Relaxed crystal structures

U(PO4)Cl (Cmcm), relaxed in r2SCAN+U:
{"group": "Cmcm", "cell": {"a": 5.257, "b": 11.809, "c": 7.02}, "sites": [["U", "4c", 0, 0.0933, 0.25], ["P", "4c", 0, 0.8127, 0.25], ["O", "8f", 0, 0.1046, 0.5775], ["O", "8g", 0.2381, 0.7402, 0.25], ["Cl", "4c", 0, 0.5059, 0.25]]}

UO2Br2 (Pnma), relaxed in r2SCAN+U:
{"group": "Pnma", "cell": {"a": 5.949, "b": 8.936, "c": 8.915}, "sites": [["U", "4c", 0.0706, 0.25, 0.0731], ["O", "4c", 0.8594, 0.25, 0.2207], ["O", "4c", 0.2792, 0.25, 0.9366], ["Br", "8d", 0.2101, 0.9418, 0.1177]]}

UO2Br2 (Pnma), relaxed in r2SCAN:
{"group": "Pnma", "cell": {"a": 5.931, "b": 8.928, "c": 8.913}, "sites": [["U", "4c", 0.0709, 0.25, 0.0739], ["O", "4c", 0.8567, 0.25, 0.2213], ["O", "4c", 0.2821, 0.25, 0.9381], ["Br", "8d", 0.2085, 0.9416, 0.118]]}

UO2Cl2 (R-3), relaxed in r2SCAN+U:
{"group": "R-3", "cell": {"a": 14.555, "c": 6.701}, "sites": [["U", "9e", 0, 0.5, 0], ["Cl", "18f", 0.8131, 0.0455, 0.3372], ["O", "18f", 0.5851, 0.8573, 0.4903]]}

UO2Cl2 (I4122), relaxed in r2SCAN+U:
{"group": "I4_122", "cell": {"a": 11.305, "c": 15.568}, "sites": [["U", "8d", 0.1326, 0.1326, 0], ["Cl", "8f", 0.2575, 0.25, 0.125], ["Cl", "8c", 0, 0, 0.112], ["O", "16g", 0.243, 0.0248, -0.0029]]}

UO2Cl2 (Imma), relaxed in r2SCAN+U:
{"group": "Imma", "cell": {"a": 8.459, "b": 8.604, "c": 19.624}, "sites": [["U", "4e", 0, 0.25, 0.0282], ["U", "4e", 0, 0.25, 0.2516], ["O", "8i", 0.2064, 0.25, 0.0306], ["O", "4e", 0, 0.25, 0.1611], ["O", "4e", 0, 0.25, 0.3399], ["Cl", "8h", 0, 0.9488, 0.0826], ["Cl", "8g", 0.25, 0.4516, 0.25]]}

U2O4Br3Cl (C2/m), relaxed in r2SCAN+U:
{"group": "C2/m", "cell": {"a": 19.645, "b": 8.947, "c": 8.961, "beta": 101.94}, "sites": [["U", "4i", 0.0339, 0, 0.2578], ["U", "4i", 0.2216, 0, 0.5274], ["O", "8j", 0.0346, 0.1946, 0.2619], ["O", "4i", 0.1625, 0, 0.3435], ["O", "4i", 0.2747, 0, 0.7087], ["Br", "4i", 0.0907, 0, 0.983], ["Cl", "4i", 0.0816, 0, 0.5874], ["Br", "8j", 0.1836, 0.3066, 0.59]]}

UO2Br2 (C2/m), relaxed in r2SCAN+U:
{"group": "C2/m", "cell": {"a": 20.451, "b": 8.944, "c": 9.195, "beta": 105.7}, "sites": [["U", "4i", 0.0341, 0, 0.2571], ["U", "4i", 0.2238, 0, 0.5302], ["O", "8j", 0.0349, 0.1947, 0.2612], ["O", "4i", 0.1598, 0, 0.3507], ["O", "4i", 0.2821, 0, 0.7074], ["Br", "4i", 0.0878, 0, 0.9947], ["Br", "4i", 0.0854, 0, 0.6016], ["Br", "8j", 0.1906, 0.3073, 0.5932]]}

UO2Cl2 (C2/m), relaxed in r2SCAN+U:
{"group": "C2/m", "cell": {"a": 19.559, "b": 8.498, "c": 8.755, "beta": 102.35}, "sites": [["U", "4i", 0.0335, 0, 0.253], ["U", "4i", 0.2226, 0, 0.5285], ["O", "8j", 0.0344, 0.2049, 0.2571], ["O", "4i", 0.1634, 0, 0.3392], ["O", "4i", 0.2759, 0, 0.7151], ["Cl", "4i", 0.0845, 0, 0.9836], ["Cl", "4i", 0.0827, 0, 0.5905], ["Cl", "8j", 0.1868, 0.3066, 0.5825]]}

U2O4BrCl3 (C2/m), relaxed in r2SCAN+U:
{"group": "C2/m", "cell": {"a": 19.525, "b": 8.498, "c": 8.963, "beta": 101.95}, "sites": [["U", "4i", 0.034, 0, 0.2578], ["U", "4i", 0.2225, 0, 0.5277], ["O", "8j", 0.035, 0.2049, 0.262], ["O", "4i", 0.1638, 0, 0.343], ["O", "4i", 0.2752, 0, 0.7099], ["Br", "4i", 0.0912, 0, 0.983], ["Cl", "4i", 0.0821, 0, 0.5872], ["Cl", "8j", 0.1865, 0.3066, 0.5806]]}
